Relaxed structures from a DFT study of W(CO)6 adsorbed on bare TiN(111), ending in Ti

They can include metastable forms and reference structures, such as a clean host or a free molecule. Learned potentials proposed many of the starting structures, and made any amorphous part.

A slab (C6N36O18Ti48W), relaxed in r2SCAN+rVV10 with the first 48 atoms held:
109
Lattice="10.3475 0 0 -5.1737 8.9612 0 0 0 29" pbc="T T F"
O 1.725 0 5
O 6.898 0 5
O -0.862 1.494 5
O 4.311 1.494 5
O 1.725 2.987 5
O 6.898 2.987 5
O -0.862 4.481 5
O 4.311 4.481 5
O -3.449 5.974 5
O 1.725 5.974 5
O -0.862 7.468 5
O 4.311 7.468 5
Ti 3.449 0 5.95
Ti 8.623 0 5.95
Ti 0.862 1.494 5.95
Ti 6.036 1.494 5.95
Ti -1.725 2.987 5.95
Ti 3.449 2.987 5.95
Ti 0.862 4.481 5.95
Ti 6.036 4.481 5.95
Ti -1.725 5.974 5.95
Ti 3.449 5.974 5.95
Ti -4.311 7.468 5.95
Ti 0.862 7.468 5.95
N 0 0 7.17
N 5.174 0 7.17
N 2.587 1.494 7.17
N 7.761 1.494 7.17
N 0 2.987 7.17
N 5.174 2.987 7.17
N -2.587 4.481 7.17
N 2.587 4.481 7.17
N 0 5.974 7.17
N 5.174 5.974 7.17
N -2.587 7.468 7.17
N 2.587 7.468 7.17
Ti 1.725 0 8.389
Ti 6.898 0 8.389
Ti -0.862 1.494 8.389
Ti 4.311 1.494 8.389
Ti 1.725 2.987 8.389
Ti 6.898 2.987 8.389
Ti -0.862 4.481 8.389
Ti 4.311 4.481 8.389
Ti -3.449 5.974 8.389
Ti 1.725 5.974 8.389
Ti -0.862 7.468 8.389
Ti 4.311 7.468 8.389
N 8.633 0.006 9.632
N 0.874 1.465 9.63
N 6.026 1.523 9.636
N 3.444 2.982 9.644
N 8.62 2.987 9.609
N 0.872 4.482 9.612
N 6.003 4.485 9.642
N -1.727 5.98 9.611
N 3.445 5.984 9.643
N 6.023 7.442 9.636
N 0.873 7.5 9.627
N -1.715 8.96 9.635
Ti 7.753 1.492 10.839
Ti 0.008 2.972 10.79
Ti 2.585 4.483 10.838
Ti 7.728 4.478 10.773
Ti 0.008 5.994 10.791
Ti -2.599 7.473 10.838
Ti 5.185 0.064 10.885
Ti 2.608 1.471 10.88
Ti 5.131 3.028 10.934
Ti 5.128 5.938 10.932
Ti 2.605 7.495 10.881
Ti 5.187 8.9 10.888
N 9.505 1.449 12.032
N 1.716 2.967 12.018
N 6.909 2.991 12.014
N -0.822 4.485 11.958
N -3.439 5.975 12.014
N 1.716 6.002 12.02
N -0.842 7.521 12.033
N 6.896 0.045 12.109
N 4.272 1.512 12.137
N 4.271 7.457 12.137
N -3.451 8.923 12.108
N 4.306 4.485 12.22
Ti 0.85 1.56 13.234
Ti -1.584 2.992 13.169
Ti -1.581 5.982 13.17
Ti 0.848 7.415 13.237
Ti 8.575 0.102 13.256
Ti 6.024 1.563 13.268
Ti 3.344 2.972 13.252
Ti 0.861 4.49 13.25
Ti 3.349 6.003 13.252
Ti 6.025 7.41 13.268
Ti -1.773 8.876 13.254
Ti 6.288 4.489 13.431
O 7.701 1.633 14.428
O -2.649 7.339 14.429
C -0.019 3.021 14.58
O 1.391 2.987 14.63
C -0.023 5.954 14.583
O 1.387 5.99 14.633
C 7.275 2.953 14.687
C -3.074 6.019 14.687
W -1.441 4.486 15.378
C 0.027 4.493 16.717
C 7.608 4.487 16.955
O 0.914 4.499 17.445
O 6.896 4.488 17.848

A slab (C6N36O18Ti48W), relaxed in r2SCAN+rVV10 with the first 48 atoms held:
109
Lattice="10.3475 0 0 -5.1737 8.9612 0 0 0 29" pbc="T T F"
O 1.725 0 5
O 6.898 0 5
O -0.862 1.494 5
O 4.311 1.494 5
O 1.725 2.987 5
O 6.898 2.987 5
O -0.862 4.481 5
O 4.311 4.481 5
O -3.449 5.974 5
O 1.725 5.974 5
O -0.862 7.468 5
O 4.311 7.468 5
Ti 3.449 0 5.95
Ti 8.623 0 5.95
Ti 0.862 1.494 5.95
Ti 6.036 1.494 5.95
Ti -1.725 2.987 5.95
Ti 3.449 2.987 5.95
Ti 0.862 4.481 5.95
Ti 6.036 4.481 5.95
Ti -1.725 5.974 5.95
Ti 3.449 5.974 5.95
Ti -4.311 7.468 5.95
Ti 0.862 7.468 5.95
N 0 0 7.17
N 5.174 0 7.17
N 2.587 1.494 7.17
N 7.761 1.494 7.17
N 0 2.987 7.17
N 5.174 2.987 7.17
N -2.587 4.481 7.17
N 2.587 4.481 7.17
N 0 5.974 7.17
N 5.174 5.974 7.17
N -2.587 7.468 7.17
N 2.587 7.468 7.17
Ti 1.725 0 8.389
Ti 6.898 0 8.389
Ti -0.862 1.494 8.389
Ti 4.311 1.494 8.389
Ti 1.725 2.987 8.389
Ti 6.898 2.987 8.389
Ti -0.862 4.481 8.389
Ti 4.311 4.481 8.389
Ti -3.449 5.974 8.389
Ti 1.725 5.974 8.389
Ti -0.862 7.468 8.389
Ti 4.311 7.468 8.389
N 3.459 0.017 9.63
N 0.869 1.483 9.644
N 6.054 1.494 9.621
N -1.713 2.969 9.621
N 3.435 2.996 9.634
N 0.856 4.466 9.632
N 6.031 4.486 9.609
N -1.72 5.987 9.616
N 3.426 5.971 9.637
N -4.314 7.473 9.623
N 0.865 7.478 9.629
N 3.459 8.942 9.641
Ti 5.166 2.978 10.825
Ti -2.575 4.463 10.764
Ti 0.026 5.983 10.818
Ti 5.147 5.99 10.814
Ti -2.603 7.488 10.832
Ti 5.204 0.03 10.869
Ti 2.593 1.502 10.887
Ti 7.799 1.47 10.866
Ti -0.008 2.947 10.888
Ti 2.534 4.475 10.904
Ti 2.55 7.453 10.894
Ti -5.159 8.944 10.872
N 6.868 2.972 11.959
N -0.856 4.431 11.974
N 4.269 4.486 12.045
N -3.414 5.999 11.997
N -0.853 7.495 11.995
N 1.728 0.018 12.13
N 4.324 1.509 12.092
N 1.722 2.984 12.132
N 1.72 5.992 12.122
N 4.327 7.459 12.08
N 1.751 8.932 12.097
N 9.483 1.479 12.152
Ti 5.994 4.566 13.144
Ti 6.101 1.511 13.226
Ti 3.565 2.969 13.248
Ti -1.603 5.911 13.177
Ti 3.476 8.885 13.224
Ti 0.847 1.587 13.262
Ti 8.429 3.044 13.321
Ti 0.811 4.497 13.255
Ti 3.539 6 13.288
Ti 0.781 7.481 13.26
Ti -1.734 8.907 13.251
Ti -4.094 7.409 13.404
O 5.294 2.946 14.419
C 6.658 3.206 14.644
O -0.234 3.314 14.599
C 5.321 5.873 14.593
C -2.367 7.305 14.586
O -1.001 7.541 14.59
C -0.977 4.518 14.655
O 4.637 7.051 14.759
W -2.968 5.149 15.365
C 8.022 3.903 16.806
C -3.64 6.334 16.856
O 8.407 3.184 17.61
O 6.297 7.012 17.683

A slab (N36O12Ti48), relaxed in r2SCAN+rVV10 with the first 48 atoms held:
96
Lattice="10.3475 0 0 -5.1737 8.9612 0 0 0 25" pbc="T T F"
O 1.725 0 5
O 6.898 0 5
O -0.862 1.494 5
O 4.311 1.494 5
O 1.725 2.987 5
O 6.898 2.987 5
O -0.862 4.481 5
O 4.311 4.481 5
O -3.449 5.974 5
O 1.725 5.974 5
O -0.862 7.468 5
O 4.311 7.468 5
Ti 3.449 0 5.95
Ti 8.623 0 5.95
Ti 0.862 1.494 5.95
Ti 6.036 1.494 5.95
Ti -1.725 2.987 5.95
Ti 3.449 2.987 5.95
Ti 0.862 4.481 5.95
Ti 6.036 4.481 5.95
Ti -1.725 5.974 5.95
Ti 3.449 5.974 5.95
Ti -4.311 7.468 5.95
Ti 0.862 7.468 5.95
N 0 0 7.17
N 5.174 0 7.17
N 2.587 1.494 7.17
N 7.761 1.494 7.17
N 0 2.987 7.17
N 5.174 2.987 7.17
N -2.587 4.481 7.17
N 2.587 4.481 7.17
N 0 5.974 7.17
N 5.174 5.974 7.17
N -2.587 7.468 7.17
N 2.587 7.468 7.17
Ti 1.725 0 8.389
Ti 6.898 0 8.389
Ti -0.862 1.494 8.389
Ti 4.311 1.494 8.389
Ti 1.725 2.987 8.389
Ti 6.898 2.987 8.389
Ti -0.862 4.481 8.389
Ti 4.311 4.481 8.389
Ti -3.449 5.974 8.389
Ti 1.725 5.974 8.389
Ti -0.862 7.468 8.389
Ti 4.311 7.468 8.389
N 3.451 0.003 9.624
N 8.625 0.003 9.624
N 0.864 1.497 9.624
N 6.038 1.497 9.624
N -1.723 2.99 9.624
N 3.451 2.99 9.624
N 0.864 4.484 9.624
N 6.038 4.484 9.624
N -1.723 5.977 9.624
N 3.451 5.977 9.624
N -4.31 7.471 9.624
N 0.864 7.471 9.624
Ti 0.001 0.002 10.868
Ti 5.175 0.002 10.869
Ti 2.588 1.496 10.869
Ti 7.762 1.495 10.869
Ti 0 2.989 10.869
Ti 5.175 2.989 10.869
Ti -2.586 4.482 10.869
Ti 2.587 4.482 10.869
Ti 0.001 5.976 10.869
Ti 5.175 5.976 10.869
Ti -2.586 7.47 10.869
Ti 2.588 7.47 10.869
N 1.727 0.004 12.086
N 6.901 0.004 12.086
N -0.86 1.498 12.087
N 4.314 1.498 12.087
N 1.727 2.991 12.086
N 6.901 2.991 12.086
N -0.86 4.485 12.086
N 4.314 4.485 12.086
N -3.447 5.978 12.086
N 1.727 5.978 12.086
N -0.86 7.472 12.087
N 4.314 7.472 12.086
Ti 3.454 0.008 13.202
Ti 8.628 0.008 13.202
Ti 0.867 1.502 13.201
Ti 6.041 1.502 13.202
Ti -1.72 2.995 13.203
Ti 3.454 2.995 13.202
Ti 0.867 4.489 13.202
Ti 6.041 4.489 13.203
Ti -1.72 5.982 13.203
Ti 3.454 5.983 13.202
Ti -4.307 7.476 13.202
Ti 0.867 7.476 13.202

A slab (C6N36O18Ti48W), relaxed in rev-vdW-DF2 with the first 48 atoms held:
109
Lattice="10.362 0 0 -5.181 8.9737 0 0 0 29.0406" pbc="T T F"
O 1.727 0 5.007
O 6.908 0 5.007
O -0.863 1.496 5.007
O 4.317 1.496 5.007
O 1.727 2.991 5.007
O 6.908 2.991 5.007
O -0.863 4.487 5.007
O 4.317 4.487 5.007
O -3.454 5.982 5.007
O 1.727 5.982 5.007
O -0.863 7.479 5.007
O 4.317 7.479 5.007
Ti 3.454 0 5.958
Ti 8.635 0 5.958
Ti 0.863 1.496 5.958
Ti 6.045 1.496 5.958
Ti -1.727 2.991 5.958
Ti 3.454 2.991 5.958
Ti 0.863 4.487 5.958
Ti 6.045 4.487 5.958
Ti -1.727 5.982 5.958
Ti 3.454 5.982 5.958
Ti -4.317 7.479 5.958
Ti 0.863 7.479 5.958
N 0 0 7.18
N 5.181 0 7.18
N 2.591 1.496 7.18
N 7.772 1.496 7.18
N 0 2.991 7.18
N 5.181 2.991 7.18
N -2.591 4.487 7.18
N 2.591 4.487 7.18
N 0 5.982 7.18
N 5.181 5.982 7.18
N -2.591 7.479 7.18
N 2.591 7.479 7.18
Ti 1.727 0 8.401
Ti 6.908 0 8.401
Ti -0.863 1.496 8.401
Ti 4.317 1.496 8.401
Ti 1.727 2.991 8.401
Ti 6.908 2.991 8.401
Ti -0.863 4.487 8.401
Ti 4.317 4.487 8.401
Ti -3.454 5.982 8.401
Ti 1.727 5.982 8.401
Ti -0.863 7.479 8.401
Ti 4.317 7.479 8.401
N 8.645 0.006 9.646
N 0.876 1.466 9.643
N 8.632 2.991 9.623
N 0.875 4.489 9.627
N -1.73 5.988 9.625
N 0.874 7.512 9.64
N 6.031 7.451 9.65
N -1.717 8.973 9.648
N 6.034 1.526 9.65
N 3.448 2.986 9.657
N 6.011 4.49 9.656
N 3.449 5.992 9.657
Ti 0.009 2.973 10.803
Ti 7.739 4.485 10.796
Ti 0.01 6.004 10.804
Ti 5.189 0.065 10.9
Ti 2.611 1.47 10.894
Ti 7.763 1.494 10.852
Ti 5.135 3.028 10.949
Ti 2.592 4.489 10.858
Ti 5.134 5.949 10.947
Ti -2.603 7.484 10.851
Ti 2.609 7.508 10.895
Ti 5.191 8.911 10.902
N 9.518 1.45 12.048
N 1.718 2.972 12.04
N 6.917 2.998 12.039
N -0.824 4.491 11.978
N -3.444 5.98 12.039
N 1.718 6.009 12.042
N -0.843 7.531 12.049
N 6.903 0.041 12.131
N -3.458 8.938 12.13
N 4.275 1.51 12.174
N 4.274 7.471 12.174
N 4.314 4.491 12.26
Ti 0.847 1.566 13.241
Ti -1.587 2.991 13.175
Ti -1.586 5.994 13.175
Ti 0.845 7.419 13.243
Ti 8.581 0.111 13.268
Ti 6.044 1.569 13.273
Ti 3.346 2.976 13.268
Ti 0.851 4.495 13.254
Ti 3.35 6.008 13.267
Ti 6.046 7.415 13.271
Ti -1.781 8.879 13.266
Ti 6.296 4.493 13.438
O 7.71 1.638 14.474
O -2.655 7.346 14.475
C -0.024 3.028 14.609
C -0.028 5.958 14.61
O 1.387 2.99 14.66
C 7.289 2.959 14.715
C -3.076 6.025 14.715
O 1.383 5.997 14.663
W -1.459 4.492 15.403
C 0.002 4.5 16.763
C 7.589 4.495 16.972
O 0.881 4.507 17.515
O 6.864 4.498 17.866

A slab (C6N36O18Ti48W), relaxed in vdW-DF2 with the first 48 atoms held:
109
Lattice="10.6041 0 0 -5.3021 9.1834 0 0 0 29.7192" pbc="T T F"
O 1.768 0 5.124
O 7.069 0 5.124
O -0.883 1.531 5.124
O 4.418 1.531 5.124
O 1.768 3.061 5.124
O 7.069 3.061 5.124
O -0.883 4.592 5.124
O 4.418 4.592 5.124
O -3.535 6.122 5.124
O 1.768 6.122 5.124
O -0.883 7.653 5.124
O 4.418 7.653 5.124
Ti 3.534 0 6.098
Ti 8.837 0 6.098
Ti 0.883 1.531 6.098
Ti 6.186 1.531 6.098
Ti -1.768 3.061 6.098
Ti 3.534 3.061 6.098
Ti 0.883 4.592 6.098
Ti 6.186 4.592 6.098
Ti -1.768 6.122 6.098
Ti 3.534 6.122 6.098
Ti -4.418 7.653 6.098
Ti 0.883 7.653 6.098
N 0 0 7.348
N 5.302 0 7.348
N 2.651 1.531 7.348
N 7.953 1.531 7.348
N 0 3.061 7.348
N 5.302 3.061 7.348
N -2.651 4.592 7.348
N 2.651 4.592 7.348
N 0 6.122 7.348
N 5.302 6.122 7.348
N -2.651 7.653 7.348
N 2.651 7.653 7.348
Ti 1.768 0 8.597
Ti 7.069 0 8.597
Ti -0.883 1.531 8.597
Ti 4.418 1.531 8.597
Ti 1.768 3.061 8.597
Ti 7.069 3.061 8.597
Ti -0.883 4.592 8.597
Ti 4.418 4.592 8.597
Ti -3.535 6.122 8.597
Ti 1.768 6.122 8.597
Ti -0.883 7.653 8.597
Ti 4.418 7.653 8.597
N 8.835 3.062 9.848
N 0.89 4.593 9.847
N -1.769 6.126 9.849
N 8.844 0.006 9.87
N 0.894 1.503 9.865
N 6.175 1.556 9.873
N 3.528 3.056 9.88
N 6.153 4.594 9.879
N 3.529 6.131 9.88
N 6.174 7.629 9.873
N 0.893 7.683 9.863
N -1.76 9.181 9.872
Ti 7.91 4.59 11.035
Ti 2.674 1.506 11.147
Ti 7.941 1.529 11.105
Ti 0.009 3.046 11.056
Ti 2.64 4.593 11.091
Ti 0.009 6.141 11.058
Ti -2.666 7.657 11.104
Ti 2.672 7.68 11.149
Ti 5.312 0.065 11.154
Ti 5.255 3.106 11.207
Ti 5.254 6.079 11.205
Ti 5.313 9.12 11.155
N 9.736 1.484 12.335
N 1.758 3.037 12.318
N 7.081 3.063 12.307
N -0.838 4.595 12.265
N -3.523 6.123 12.307
N 1.757 6.151 12.32
N -0.867 7.704 12.336
N 7.064 0.041 12.412
N 4.377 1.548 12.449
N 4.376 7.641 12.448
N -3.54 9.146 12.411
N 4.416 4.595 12.539
Ti -1.61 3.075 13.507
Ti -1.609 6.118 13.508
Ti 8.782 0.103 13.579
Ti 0.865 1.598 13.559
Ti 6.172 1.596 13.587
Ti 3.429 3.05 13.563
Ti 0.893 4.599 13.588
Ti 3.432 6.142 13.562
Ti 0.863 7.595 13.561
Ti 6.172 7.598 13.584
Ti -1.822 9.094 13.577
Ti 6.493 4.597 13.795
O 7.88 1.686 14.785
O -2.728 7.505 14.786
C -0.019 3.093 14.941
C -0.022 6.099 14.943
O 1.41 3.035 15.004
C 7.452 3.026 15.05
C -3.156 6.166 15.049
O 1.406 6.16 15.007
W -1.43 4.595 15.796
C 0.052 4.596 17.189
C 7.85 4.596 17.419
O 0.916 4.596 17.959
O 7.139 4.597 18.326
